Relaxed crystal structures

KNb2Cl11 (P-1), relaxed in r2SCAN+rVV10:
{"group": "P-1", "cell": {"a": 6.678, "b": 6.828, "c": 16.903, "alpha": 79.17, "beta": 78.38, "gamma": 85.3}, "sites": [["K", "2i", 0.2437, 0.2419, 0.0098], ["Nb", "2i", 0.1671, 0.6715, 0.1647], ["Nb", "2i", 0.3243, 0.828, 0.5914], ["Cl", "2i", -0.0004, 0.8762, 0.6582], ["Cl", "2i", 0.0474, 0.036, 0.8518], ["Cl", "2i", 0.103, 0.5148, 0.8488], ["Cl", "2i", 0.0892, 0.6377, 0.3038], ["Cl", "2i", 0.2197, 0.7084, 0.4876], ["Cl", "2i", 0.2554, 0.7208, 0.0108], ["Cl", "2i", 0.3142, 0.1689, 0.4994], ["Cl", "2i", 0.3808, 0.3816, 0.1675], ["Cl", "2i", 0.4147, 0.521, 0.6551], ["Cl", "2i", 0.4503, 0.8703, 0.15], ["Cl", "2i", 0.4635, 0.9932, 0.6737]]}

Nb3TeCl7 (P-3m1), relaxed in r2SCAN+rVV10:
{"group": "P-3m1", "cell": {"a": 6.892, "c": 12.646}, "sites": [["Nb", "6i", 0.527, 0.473, 0.2399], ["Te", "2d", "2/3", "1/3", 0.4087], ["Cl", "6i", 0.1655, 0.8345, 0.3408], ["Cl", "6i", 0.8323, 0.1677, 0.1154], ["Cl", "2d", "1/3", "2/3", 0.1316]]}

NbBr2Cl3 (C2/m), relaxed in r2SCAN+rVV10:
{"group": "C2/m", "cell": {"a": 19.114, "b": 17.727, "c": 5.918, "beta": 90.53}, "sites": [["Nb", "4g", 0, 0.1124, 0], ["Nb", "8j", 0.3332, 0.1124, 0.5133], ["Cl", "4i", 0.0478, 0, 0.2265], ["Cl", "8j", 0.0521, 0.1931, 0.247], ["Br", "8j", 0.1063, 0.0999, 0.7679], ["Cl", "4i", 0.2853, 0, 0.7366], ["Cl", "8j", 0.2811, 0.1929, 0.7579], ["Br", "8j", 0.227, 0.1, 0.2745], ["Cl", "4i", 0.3811, 0, 0.2902], ["Cl", "8j", 0.3855, 0.1929, 0.269], ["Br", "8j", 0.4395, 0.1, 0.7521]]}

NbBrCl3 (C2/m), relaxed in r2SCAN+rVV10:
{"group": "I2/m", "cell": {"a": 8.98, "b": 6.957, "c": 8.17, "beta": 91.66}, "sites": [["Nb", "4g", 0, 0.214, 0], ["Cl", "4i", 0.2131, 0, 0.0267], ["Br", "4i", 0.2001, 0.5, 0.0251], ["Cl", "8j", -0.0221, 0.243, 0.2798]]}

TaNbCl8 (C2), relaxed in r2SCAN+rVV10:
{"group": "I2", "cell": {"a": 8.752, "b": 6.784, "c": 8.181, "beta": 92.3}, "sites": [["Nb", "2a", 0, 0.219, 0], ["Ta", "2a", 0, 0.7807, 0], ["Cl", "4c", 0.2172, -0.0036, 0.0362], ["Cl", "4c", 0.1891, 0.5035, 0.0311], ["Cl", "4c", -0.0303, 0.2466, 0.2779], ["Cl", "4c", -0.0301, 0.7573, 0.278]]}

NbI5Cl6 (P-1), relaxed in r2SCAN+rVV10:
{"group": "P-1", "cell": {"a": 6.623, "b": 6.7, "c": 10.714, "alpha": 110.82, "beta": 80.39, "gamma": 109.2}, "sites": [["Nb", "1h", 0.5, 0.5, 0.5], ["I", "1a", 0, 0, 0], ["I", "2i", 0.2667, 0.6953, 0.9305], ["I", "2i", 0.3883, 0.7286, 0.1708], ["Cl", "2i", 0.6197, 0.7891, 0.3985], ["Cl", "2i", 0.775, 0.3461, 0.3751], ["Cl", "2i", 0.7316, 0.7248, 0.6702]]}

InNbCl6 (P312), relaxed in r2SCAN+rVV10:
{"group": "P312", "cell": {"a": 6.733, "c": 5.689}, "sites": [["Nb", "1a", 0, 0, 0], ["In", "1c", "1/3", "2/3", 0], ["Cl", "6l", 0.2946, 0.0005, 0.2372]]}

SnNbCl7 (Cm), relaxed in r2SCAN+rVV10:
{"group": "Im", "cell": {"a": 7.691, "b": 8.002, "c": 8.238, "beta": 91.13}, "sites": [["Nb", "2a", 0, 0, 0], ["Sn", "2a", 0.0139, 0.5, -0.0308], ["Cl", "4b", 0.2233, 0.2087, 0.0154], ["Cl", "4b", -0.2141, 0.215, -0.0161], ["Cl", "2a", -0.0191, 0, 0.2825], ["Cl", "2a", 0.0137, 0, -0.282], ["Cl", "2a", -0.0092, 0.5, 0.2544]]}

SnNbCl7 (Cm), relaxed in r2SCAN+rVV10:
{"group": "Cm", "cell": {"a": 11.848, "b": 6.929, "c": 7.988, "beta": 130.7}, "sites": [["Sn", "2a", 0, 0, 0], ["Nb", "2a", 0.4121, 0, 0.5031], ["Cl", "2a", 0.362, 0, 0.1713], ["Cl", "2a", 0.4086, 0, 0.7959], ["Cl", "2a", 0.8666, 0, 0.1291], ["Cl", "4b", 0.0762, 0.2512, 0.6484], ["Cl", "4b", 0.2003, 0.2391, 0.3209]]}
